Relaxed structures from a DFT study of the recoil ejection of F from the surface of initially bare α-quartz SiO2(0001), closed by siloxane bridges, then modified (added HF: 0.7 per nm²)

They can include metastable forms, forms that only their symmetry keeps from distorting, and reference structures, such as a clean host or a free molecule. Many lattices were held, and may come from another functional. Learned potentials proposed many of the starting structures, and made any amorphous part.

A slab (1 F, 15 H, 77 O and 35 Si atoms), relaxed in r2SCAN with the first 56 atoms held:
128
Lattice="12.8783 0 0 -6.4392 11.153 0 0 0 24.2" pbc="T T F"
O 4.898 0.035 2
H 0.004 0.703 2.009
O 0.299 1.628 2
H 8.283 2.296 2.009
O 8.578 3.221 2
H 3.683 3.89 2.009
O 3.978 4.815 2
H -0.916 5.483 2.009
O -0.621 6.408 2
H 7.363 7.076 2.009
O 7.658 8.001 2
H 2.764 8.669 2.009
O 3.058 9.595 2
H -1.836 10.263 2.009
H 6.634 0.006 2.192
H 2.035 1.599 2.192
H 10.314 3.192 2.192
H 5.714 4.786 2.192
H 1.115 6.379 2.192
H -3.484 7.972 2.192
H 4.794 9.565 2.192
O 7.541 0.274 2.441
O 2.942 1.867 2.441
O -1.658 3.46 2.441
O 6.621 5.053 2.441
O 2.022 6.647 2.441
O -2.578 8.24 2.441
O 5.701 9.833 2.441
Si 4.106 0.968 3.098
Si -0.493 2.562 3.098
Si 7.786 4.155 3.098
Si 3.187 5.748 3.098
Si -1.413 7.341 3.098
Si 6.866 8.935 3.098
Si 2.267 10.528 3.098
O 9.677 0.513 3.697
O 5.077 2.107 3.697
O 0.478 3.7 3.697
O 8.757 5.293 3.697
O 4.157 6.887 3.697
O -0.442 8.48 3.697
O -5.042 10.073 3.697
O -0.869 1.538 4.291
O 7.41 3.131 4.291
O 2.81 4.724 4.291
O -1.789 6.317 4.291
O 6.49 7.911 4.291
O 1.891 9.504 4.291
O -2.709 11.097 4.291
Si 10.744 0.739 4.89
Si 6.144 2.333 4.89
Si 1.545 3.926 4.89
Si -3.054 5.519 4.89
Si 5.225 7.113 4.89
Si 0.625 8.706 4.89
Si -3.974 10.299 4.89
O 6.513 0.882 5.484
O 1.924 2.477 5.476
O 10.199 4.062 5.463
O 5.606 5.672 5.483
O 1.031 7.259 5.456
O -3.503 8.869 5.469
O 4.744 10.487 5.556
O 10.105 1.58 6.106
O 5.587 3.192 6.142
O 0.93 4.772 6.123
O 4.573 7.977 6.096
O 0.028 9.537 6.135
O -4.586 11.132 6.131
O -3.59 6.348 6.157
Si 1.839 1.476 6.73
Si 10.091 3.066 6.718
Si 0.895 6.27 6.713
Si -3.915 7.84 6.656
Si -0.023 11.03 6.736
Si 5.554 4.687 6.75
Si 4.584 9.435 6.76
O 7.402 7.799 7.004
H 6.951 8.602 7.318
O -0.445 6.437 7.629
O 7.636 0.234 7.738
O 0.524 1.55 7.685
O 3.073 1.851 7.706
O 8.785 3.157 7.683
O -1.542 3.399 7.694
O 4.233 4.779 7.697
O 6.78 5.074 7.738
O 2.119 6.606 7.716
O 3.29 9.581 7.719
O -1.348 11.098 7.674
O 5.837 9.638 7.815
O -3.083 8.276 7.971
Si 0.473 1.435 9.313
Si 3.196 1.932 9.323
Si 8.721 3.037 9.312
Si -1.414 3.51 9.305
Si 4.152 4.646 9.323
Si 6.881 5.173 9.349
Si -0.514 6.254 9.256
Si 2.23 6.697 9.33
Si 3.225 9.41 9.345
Si -1.436 10.931 9.297
Si 7.745 0.31 9.354
Si 5.981 9.83 9.442
Si -2.581 8.245 9.492
O 4.22 3.091 9.739
O -0.399 4.696 9.658
O 3.267 7.853 9.735
O -1.459 9.38 9.696
O -5.892 11.036 9.741
O 8.738 1.495 9.768
O -1.894 6.826 9.819
O 3.688 0.499 9.859
O -0.868 2.104 9.872
O 1.737 2.207 9.948
O 7.397 3.736 9.87
O 10.012 3.771 9.945
O 2.791 5.29 9.874
O 7.889 6.307 9.87
O 0.761 6.992 9.926
O 1.885 10.068 9.908
O 6.277 0.502 9.977
O 5.412 5.422 9.972
O 4.504 10.147 9.997
O 6.507 8.494 10.13
O -3.771 8.495 10.552
Si 7.743 7.666 10.721
F 7.483 7.361 12.242
